Relaxed crystal structures

HfV2MoO10 (Pmn21), relaxed in r2SCAN+rVV10:
{"group": "Pmn2_1", "cell": {"a": 5.577, "b": 11.93, "c": 7.01}, "sites": [["Hf", "2a", 0, 0.8106, 0.335], ["Mo", "2a", 0, 0.309, 0.155], ["V", "2a", 0, 0.0986, 0.5275], ["V", "2a", 0, 0.5934, 0.9724], ["O", "4b", 0.2588, 0.7448, 0.5198], ["O", "4b", 0.2556, 0.8711, 0.1579], ["O", "4b", 0.2499, 0.3765, 0.3477], ["O", "2a", 0, 0.9598, 0.4767], ["O", "2a", 0, 0.4495, 0.038], ["O", "2a", 0, 0.1812, 0.3242], ["O", "2a", 0, 0.6644, 0.1814]]}

HfV2MoO10 (Pc), relaxed in r2SCAN+rVV10:
{"group": "Pc", "cell": {"a": 5.446, "b": 11.885, "c": 8.756, "beta": 127.71}, "sites": [["Hf", "2a", 0, 0.1854, 0], ["V", "2a", 0.2252, 0.0983, 0.7019], ["V", "2a", 0.6376, 0.407, 0.642], ["Mo", "2a", 0.8049, 0.3074, 0.3221], ["O", "2a", 0.1158, 0.0383, 0.1505], ["O", "2a", 0.2051, 0.1437, 0.8776], ["O", "2a", 0.2601, 0.3714, 0.4912], ["O", "2a", 0.4251, 0.2598, 0.2169], ["O", "2a", 0.5956, 0.11, 0.7812], ["O", "2a", 0.6829, 0.4479, 0.2027], ["O", "2a", 0.8112, 0.3816, 0.5401], ["O", "2a", 0.8215, 0.3334, 0.851], ["O", "2a", 0.8592, 0.2446, 0.1625], ["O", "2a", 0.9917, 0.1811, 0.4995]]}

TiV2MoO10 (Pc), relaxed in r2SCAN+rVV10:
{"group": "Pc", "cell": {"a": 5.367, "b": 11.623, "c": 8.601, "beta": 128.34}, "sites": [["Ti", "2a", 0, 0.1842, 0], ["V", "2a", 0.2276, 0.092, 0.7117], ["V", "2a", 0.6548, 0.4023, 0.652], ["Mo", "2a", 0.8001, 0.3021, 0.3178], ["O", "2a", 0.1406, 0.0494, 0.1676], ["O", "2a", 0.1821, 0.1391, 0.8811], ["O", "2a", 0.2736, 0.3617, 0.4958], ["O", "2a", 0.4123, 0.2583, 0.214], ["O", "2a", 0.6111, 0.1112, 0.8034], ["O", "2a", 0.6872, 0.4488, 0.2049], ["O", "2a", 0.8356, 0.3757, 0.5526], ["O", "2a", 0.8481, 0.3287, 0.8705], ["O", "2a", 0.8463, 0.239, 0.153], ["O", "2a", 0.9864, 0.1682, 0.4968]]}

TiV2WO10 (Pc), relaxed in r2SCAN:
{"group": "Pc", "cell": {"a": 5.426, "b": 11.685, "c": 8.709, "beta": 128.45}, "sites": [["Ti", "2a", 0, 0.1859, 0], ["V", "2a", 0.2141, 0.0933, 0.7034], ["V", "2a", 0.6455, 0.4027, 0.6432], ["W", "2a", 0.8066, 0.3032, 0.3156], ["O", "2a", 0.1378, 0.0481, 0.153], ["O", "2a", 0.141, 0.1342, 0.8581], ["O", "2a", 0.2613, 0.3658, 0.4959], ["O", "2a", 0.4114, 0.2565, 0.1934], ["O", "2a", 0.5957, 0.1172, 0.809], ["O", "2a", 0.6898, 0.4504, 0.2005], ["O", "2a", 0.8038, 0.3752, 0.5314], ["O", "2a", 0.8436, 0.3277, 0.855], ["O", "2a", 0.8686, 0.244, 0.1542], ["O", "2a", 0.9825, 0.1719, 0.4884]]}

HfTiV4Mo2O20 (P1), relaxed in r2SCAN:
{"group": "P1", "cell": {"a": 5.467, "b": 11.791, "c": 8.766, "alpha": 89.96, "beta": 128.18, "gamma": 90.23}, "sites": [["Ti", "1a", -0.0123, 0.1893, -0.0022], ["V", "1a", 0.2121, 0.1016, 0.7105], ["V", "1a", 0.6425, 0.4012, 0.6509], ["Mo", "1a", 0.7974, 0.3016, 0.3183], ["O", "1a", 0.1118, 0.0472, 0.1361], ["O", "1a", 0.1406, 0.1468, 0.8633], ["O", "1a", 0.2663, 0.3642, 0.5105], ["O", "1a", 0.4145, 0.2551, 0.2019], ["O", "1a", 0.5893, 0.127, 0.809], ["O", "1a", 0.6947, 0.4469, 0.2128], ["O", "1a", 0.7968, 0.371, 0.5401], ["O", "1a", 0.846, 0.3319, 0.8691], ["O", "1a", 0.8728, 0.2441, 0.1666], ["O", "1a", 0.9763, 0.1714, 0.4932], ["Hf", "1a", 0.005, 0.8189, 0.5026], ["V", "1a", 0.2206, 0.9099, 0.1993], ["V", "1a", 0.6433, 0.5922, 0.1446], ["Mo", "1a", 0.8105, 0.6914, 0.8226], ["O", "1a", 0.1443, 0.9607, 0.6735], ["O", "1a", 0.1901, 0.8712, 0.3736], ["O", "1a", 0.2641, 0.6263, 0.9953], ["O", "1a", 0.4311, 0.7407, 0.7131], ["O", "1a", 0.598, 0.8975, 0.2932], ["O", "1a", 0.688, 0.5495, 0.7032], ["O", "1a", 0.8077, 0.6165, 0.0377], ["O", "1a", 0.8303, 0.6707, 0.3505], ["O", "1a", 0.8685, 0.7546, 0.6652], ["O", "1a", 1.0001, 0.8194, 1.0035]]}

TiV2MoO10 (P21), relaxed in r2SCAN+rVV10:
{"group": "P2_1", "cell": {"a": 5.353, "b": 6.752, "c": 11.579, "beta": 89.6}, "sites": [["Ti", "2a", 0.7724, 0, 0.184], ["V", "2a", 0.2865, 0.7123, 0.0918], ["V", "2a", 0.7713, 0.6505, 0.4025], ["Mo", "2a", 0.2559, 0.3166, 0.3017], ["O", "2a", 0.7712, 0.1694, 0.0489], ["O", "2a", 0.0765, 0.88, 0.1435], ["O", "2a", 0.5504, 0.4933, 0.3582], ["O", "2a", 0.9678, 0.2134, 0.2621], ["O", "2a", 0.5803, 0.8069, 0.1064], ["O", "2a", 0.2686, 0.2027, 0.4486], ["O", "2a", 0.0534, 0.5507, 0.3799], ["O", "2a", 0.7467, 0.8682, 0.328], ["O", "2a", 0.4625, 0.1517, 0.2347], ["O", "2a", 0.2608, 0.4972, 0.1686]]}

TiV2MoO10 (P4/n), relaxed in r2SCAN+rVV10:
{"group": "P4/n", "origin": 2, "cell": {"a": 6.451, "c": 8.355}, "sites": [["V", "2a", 0.25, 0.75, 0], ["Mo", "2b", 0.25, 0.75, 0.5], ["Ti", "2c", 0.25, 0.25, 0.3201], ["V", "2c", 0.25, 0.25, 0.8493], ["O", "2c", 0.25, 0.25, 0.1229], ["O", "2c", 0.25, 0.25, 0.6575], ["O", "8g", 0.3207, 0.5378, 0.3797], ["O", "8g", 0.2917, 0.5364, 0.8832]]}
